Relaxed structures: F-43m InP(100) on I41/amd BaCu2O2(001)

2 cells of InP(100) on 1 of BaCu2O2(001), with [001] along [100]; the film is strained by −3.3% and −3.3% in the plane and +3.8% along its normal. The learned potential PET-MAD placed the film on the substrate, for up to three pairs of terminations. DFT then relaxed up to 6 Å on each side of the interface, with the rest of the substrate held and the rest of the film rigid, and the same atoms of each slab alone.

The strained slab of F-43m InP(100) alone (16 In and 16 P atoms), relaxed in r2SCAN+rVV10:
32
Lattice="5.6927 0 0 0 5.6927 0 0 0 38.4" pbc="T T F"
P 0.226 2.244 6.694
In 1.455 1.233 8.529
In 4.91 3.469 8.533
P 3.171 2.351 10.028
P 0.34 5.186 10.027
In 4.579 0.898 11.563
In 1.749 3.763 11.576
P 0.321 2.328 13.094
P 3.167 5.174 13.094
In 1.744 0.905 14.62
In 4.59 3.751 14.62
P 3.167 2.328 16.147
P 0.321 5.174 16.147
In 4.59 0.905 17.674
In 1.744 3.751 17.674
P 0.321 2.328 19.201
P 3.167 5.174 19.201
In 1.744 0.905 20.727
In 4.59 3.751 20.727
P 3.167 2.328 22.254
P 0.321 5.174 22.254
In 4.59 0.905 23.781
In 1.744 3.751 23.781
P 0.321 2.328 25.307
P 3.167 5.174 25.307
In 1.734 0.92 26.836
In 4.603 3.738 26.832
P 3.167 2.336 28.38
P 0.323 5.17 28.378
In 4.295 0.606 29.852
In 2.049 4.055 29.869
P 3.15 5.213 31.703

The interface (8 Ba, 16 Cu, 16 In, 16 O and 16 P atoms), relaxed in r2SCAN+rVV10:
72
Lattice="5.6927 0 0 0 5.6927 0 0 0 56" pbc="T T F"
O 5.657 0.018 6.941
Ba 2.846 5.625 6.904
Cu 5.679 1.822 6.97
O 2.84 2.892 7.321
Cu 1.48 2.893 8.513
Cu 4.196 2.895 8.52
Ba 5.687 0.007 9.544
O 2.843 0.006 9.623
O 5.687 2.953 9.581
Cu 2.845 1.444 10.78
Cu 2.845 4.246 10.768
O 2.846 2.846 11.981
Ba 0 2.846 12.084
O 0 0 12.188
Cu 1.423 0 13.338
Cu 4.269 0 13.338
O 2.846 0 14.488
Ba 2.846 2.846 14.591
O 0 2.846 14.695
Cu 0 1.423 15.845
Cu 0 4.269 15.845
O 0 0 16.994
Ba 2.846 0 17.098
O 2.846 2.846 17.201
Cu 1.423 2.846 18.351
Cu 4.269 2.846 18.351
O 0 2.846 19.501
Ba 0 0 19.605
O 2.846 0 19.708
Cu 2.844 1.409 20.876
Cu 2.844 4.277 20.866
O 2.865 2.846 22.009
O 5.579 5.659 22.123
Ba 0.006 2.855 22.159
Cu 1.37 0.1 23.15
Cu 4.149 0.128 23.215
O 2.739 0.173 24.365
Ba 2.804 3.254 24.582
O 0.575 2.065 24.803
In 1.599 0.693 26.169
Cu 5.266 2.779 26.302
P 0.345 4.589 27.306
P 3.464 1.941 27.376
In 4.76 0.41 28.922
In 1.955 3.342 28.873
P 0.516 1.886 30.396
P 3.339 4.72 30.452
In 1.926 0.457 31.947
In 4.773 3.303 31.947
P 3.35 1.88 33.473
P 0.503 4.726 33.473
In 4.773 0.457 35
In 1.926 3.303 35
P 0.503 1.88 36.527
P 3.35 4.726 36.527
In 1.926 0.457 38.054
In 4.773 3.303 38.054
P 3.35 1.88 39.58
P 0.503 4.726 39.58
In 4.773 0.457 41.107
In 1.926 3.303 41.107
P 0.503 1.88 42.634
P 3.35 4.726 42.634
In 1.926 0.457 44.16
In 4.773 3.303 44.16
P 3.356 1.889 45.68
P 0.496 4.721 45.678
In 4.777 0.457 47.219
In 1.927 3.309 47.22
P 0.766 1.625 48.823
P 3.097 4.987 48.822
In 4.771 3.297 49.093

The strained slab of F-43m InP(100) alone (16 In and 16 P atoms), relaxed in r2SCAN+rVV10:
32
Lattice="5.6927 0 0 0 5.6927 0 0 0 35.84" pbc="T T F"
In 1.907 0.465 6.847
P 3.58 2.138 7.148
P 0.234 4.485 7.147
In 4.752 0.464 8.758
In 1.905 3.311 8.757
P 0.489 1.88 10.294
P 3.324 4.738 10.294
In 1.905 0.461 11.817
In 4.752 3.308 11.817
P 3.329 1.884 13.343
P 0.482 4.731 13.343
In 4.752 0.461 14.87
In 1.905 3.308 14.87
P 0.482 1.884 16.397
P 3.329 4.731 16.397
In 1.905 0.461 17.924
In 4.752 3.308 17.924
P 3.329 1.884 19.45
P 0.482 4.731 19.45
In 4.752 0.461 20.977
In 1.905 3.308 20.977
P 0.482 1.884 22.504
P 3.329 4.731 22.504
In 1.905 0.461 24.031
In 4.752 3.308 24.031
P 0.475 4.725 25.547
P 3.335 1.893 25.55
In 4.756 0.461 27.089
In 1.906 3.313 27.09
P 0.745 1.629 28.693
P 3.076 4.991 28.692
In 4.75 3.302 28.963
